Relaxed point defects in ZnBe4Te5 (Cmc21)

Each is one defect in a periodic cell, named by the atoms that it adds and removes. Nearby atoms may have rearranged, and its site needn't be the most stable one. Unless it was free, the lattice is the bulk crystal's, which may come from another functional.

One interstitial H atom (Be24HTe30Zn6, charge +1), loosely relaxed in r2SCAN:
61
Lattice="0 7.0089 -6.6813 -10.1371 3.5045 0 0 7.0089 13.3626" pbc="T T T"
Te -2.175 5.858 -4.205
Te -7.961 9.366 -4.202
Te -4.059 9.356 -4.19
Be -6.024 8.146 -3.332
Be -2.182 8.091 -3.272
Zn -10.134 8.204 -3.329
Te -7.919 4.577 -0.895
Te -4.06 4.621 -0.852
Te -6.083 8.125 -0.848
Te -2.188 8.114 -0.832
Te -7.947 11.619 -0.823
Te 0.001 4.876 -0.696
Zn -0.008 2.33 -0.637
Be -4.136 2.325 0.009
Be -6.021 5.833 0.015
Be -2.137 5.842 0.03
Be -8.002 9.346 0.038
Be -4.124 9.335 0.027
Zn 0 9.287 0.059
H -10.08 5.388 1.224
Te -6.081 5.852 2.496
Te -2.194 5.873 2.476
Te -7.941 9.377 2.483
Te -4.052 9.354 2.502
Te -6.074 12.865 2.503
Te 0.001 9.177 2.656
Te -10.135 5.653 2.911
Be -4.099 11.665 3.349
Be -7.947 4.587 3.427
Be -4.11 4.647 3.366
Be -2.097 8.148 3.369
Be -6.011 8.154 3.366
Zn -10.135 8.304 3.36
Be -8.026 11.656 3.365
Zn -10.136 15.2 3.366
Te -4.053 4.622 5.84
Te -6.078 8.126 5.836
Te -2.169 8.109 5.822
Te -7.968 11.615 5.818
Te -4.049 11.633 5.83
Te -6.095 15.137 5.829
Te -10.133 8.292 5.972
Te -0.001 11.809 5.981
Be -6.008 5.833 6.711
Be -2.099 5.834 6.69
Be -8.031 9.339 6.688
Be -4.108 9.325 6.684
Zn -0.001 9.291 6.694
Be -6.027 12.825 6.679
Be -2.095 12.826 6.701
Be -8.051 16.333 6.704
Te -2.165 5.853 9.142
Te -7.971 9.359 9.143
Te -4.059 9.355 9.162
Te -6.079 12.86 9.159
Te -0.002 9.178 9.325
Be -2.119 8.122 10
Be -6.028 8.163 10.024
Be -8.017 11.627 9.995
Be -4.114 11.655 10.022
Te -2.23 8.081 12.471

One interstitial H atom (Be24HTe30Zn6, charge -1), loosely relaxed in r2SCAN:
61
Lattice="0 7.0089 -6.6813 -10.1371 3.5045 0 0 7.0089 13.3626" pbc="T T T"
Te -2.162 5.896 -4.249
Te -7.984 9.379 -4.245
Te -4.04 9.365 -4.237
Be -6.027 8.194 -3.368
Be -2.089 8.159 -3.358
Zn -0.005 4.699 -3.346
Te -7.979 4.642 -0.912
Te -4.047 4.653 -0.884
Te -2.173 8.149 -0.91
Te -6.105 8.155 -0.897
Te -8.004 11.669 -0.908
Te -0.004 4.833 -0.734
Be -4.125 9.355 -0.058
Be -4.109 2.335 -0.04
Zn -0.009 2.312 -0.004
Be -6.037 5.837 -0.038
Be -2.102 5.883 -0.014
Be -8.045 9.397 -0.033
Zn -0.045 9.362 0.084
Te -6.092 5.8 2.442
Te -2.186 5.906 2.437
Te -7.967 9.322 2.409
Te -4.101 9.309 2.403
Te -6.093 13.007 2.366
Te -0.002 2.207 2.608
Te -0.012 9.171 2.643
Be -6.038 8.086 3.247
Zn -0.066 11.688 3.246
Be -8.054 4.634 3.325
Be -4.093 4.658 3.31
Be -2.105 8.223 3.288
Zn -0.019 4.731 3.354
Be -7.203 11.276 3.611
Be -4.835 11.316 3.577
H -6.01 10.679 4.106
Te -4.038 4.659 5.788
Te -6.091 8.153 5.764
Te -2.195 8.157 5.76
Te -6.091 15.156 5.809
Te -7.983 11.673 5.859
Te -4.047 11.679 5.869
Te -10.133 15.361 5.907
Te -10.124 8.355 5.953
Be -6.032 5.849 6.601
Zn -0.049 9.358 6.641
Be -2.072 12.894 6.648
Be -2.071 5.909 6.703
Be -8.022 9.386 6.69
Be -4.124 9.357 6.663
Be -6.031 12.845 6.72
Be -8.05 16.383 6.655
Te -2.188 5.896 9.108
Te -7.972 9.397 9.141
Te -4.037 9.389 9.144
Te -6.08 12.896 9.181
Te 0 9.218 9.27
Be -2.072 8.126 9.961
Be -6.02 8.233 10.01
Be -8.049 11.668 9.991
Be -4.091 11.69 9.992
Te -2.165 8.148 12.442

One interstitial H atom (Be24HTe30Zn6, atomic moments summing to 0.7 μB), loosely relaxed in r2SCAN:
61
Lattice="0 7.0089 -6.6813 -10.1371 3.5045 0 0 7.0089 13.3626" pbc="T T T"
Te -2.16 5.895 -4.242
Te -7.989 9.38 -4.248
Te -4.05 9.359 -4.235
Be -6.038 8.189 -3.369
Be -2.09 8.16 -3.362
Zn -0.007 4.695 -3.347
Te -7.984 4.646 -0.905
Te -4.046 4.656 -0.885
Te -2.166 8.148 -0.916
Te -6.094 8.162 -0.898
Te -7.997 11.667 -0.903
Te -0.002 4.837 -0.74
Be -4.111 9.354 -0.059
Be -4.106 2.346 -0.033
Zn -0.008 2.322 0
Be -6.032 5.844 -0.045
Be -2.099 5.884 -0.02
Be -8.04 9.392 -0.035
Zn -0.039 9.356 0.064
Te -6.09 5.794 2.432
Te -2.173 5.891 2.431
Te -7.958 9.325 2.407
Te -4.074 9.309 2.401
Te -6.041 13.01 2.36
Te -0.001 2.207 2.608
Te -10.128 12.671 2.627
Be -6.036 8.072 3.247
Be -8.055 4.633 3.327
Be -4.094 4.65 3.297
Be -2.098 8.178 3.295
Zn -0.062 11.646 3.293
Zn -0.013 4.721 3.355
Be -7.184 11.264 3.613
Be -4.829 11.28 3.603
H -6.005 10.662 4.12
Te -4.05 4.655 5.773
Te -6.089 8.164 5.756
Te -2.194 8.164 5.754
Te -7.982 11.677 5.849
Te -6.09 15.165 5.813
Te -4.042 11.688 5.87
Te -0.004 11.861 5.92
Te -10.128 8.355 5.956
Be -6.03 5.866 6.589
Zn -0.045 9.364 6.642
Be -2.096 5.913 6.666
Be -8.028 9.398 6.687
Be -4.121 9.372 6.666
Be -6.033 12.862 6.719
Be -2.073 12.909 6.664
Be -8.046 16.392 6.658
Te -2.169 5.921 9.084
Te -8.004 9.394 9.137
Te -4.068 9.404 9.143
Te -6.094 12.889 9.173
Te -0.017 9.197 9.263
Be -6.045 8.232 10.029
Be -2.12 8.155 9.99
Be -8.063 11.664 10.006
Be -4.101 11.703 10
Te -2.168 8.155 12.449
